Relaxed surfaces of SRb4Au (P4/nmm)

Miller indices refer to the conventional cell with roughly a = 6.2 Å, c = 16.5 Å. A slab's termination, or an adsorbate's site, needn't be the most stable one. Unless it was free, the lattice is the bulk crystal's, which may come from another functional.

A (001) slab (2 Au, 8 Rb and 2 S atoms), relaxed in r2SCAN+rVV10 with the first 6 atoms held:
12
Lattice="6.2601 0 0 0 6.2601 0 0 0 30.9771" pbc="T T F"
Rb 4.695 4.695 6.69
S 4.695 4.695 9.762
Rb 4.695 1.565 10.246
Rb 1.565 4.695 10.246
Au 1.565 1.565 12.109
Rb 4.695 4.695 12.996
Rb 1.565 1.565 15.492
Au 4.695 4.695 16.341
Rb 4.695 1.565 18.221
Rb 1.565 4.695 18.221
S 1.565 1.565 18.724
Rb 1.565 1.565 21.797

A (001) slab with CO added as an adsorbate (2 Au, 1 C, 1 O, 8 Rb and 2 S atoms), relaxed in r2SCAN+rVV10 with the first 6 atoms held:
14
Lattice="6.2601 0 0 0 6.2601 0 0 0 30.9771" pbc="T T F"
Rb 4.695 4.695 6.69
S 4.695 4.695 9.762
Rb 4.695 1.565 10.246
Rb 1.565 4.695 10.246
Au 1.565 1.565 12.109
Rb 4.695 4.695 12.996
Rb 1.561 1.597 15.499
Au 4.693 4.755 16.352
Rb 4.69 1.624 18.163
Rb 1.562 4.751 18.231
S 1.56 1.625 18.76
Rb 1.555 1.494 21.83
C 1.469 4.946 23.116
O 1.444 3.885 23.577
